Relaxed point defects in ErRh4B4 (P42/nmc)

Each is one defect in a periodic cell, named by the atoms that it adds and removes. Nearby atoms may have rearranged, and its site needn't be the most stable one. Unless it was free, the lattice is the bulk crystal's, which may come from another functional.

One interstitial H atom (B8Er2HRh8), relaxed in r2SCAN with the lattice free:
19
Lattice="5.3019 0 0 0 5.3058 0.0001 0 -0.0001 7.4783" pbc="T T T"
B 4.001 3.08 0.746
B 4.001 4.861 0.746
Rh 0.009 1.318 0.798
Rh 2.691 1.318 0.798
Er 1.35 3.971 1.836
B 0.438 1.318 2.924
B 2.262 1.318 2.924
Rh 4.001 2.638 2.952
Rh 4.001 5.303 2.952
Rh 1.35 2.658 4.411
Rh 1.35 5.283 4.411
B 3.106 3.971 4.487
B 4.896 3.971 4.487
Er 4.001 1.318 5.59
H 1.35 1.318 5.662
Rh 0.019 3.971 6.687
Rh 2.681 3.971 6.687
B 1.35 0.376 6.847
B 1.35 2.259 6.847
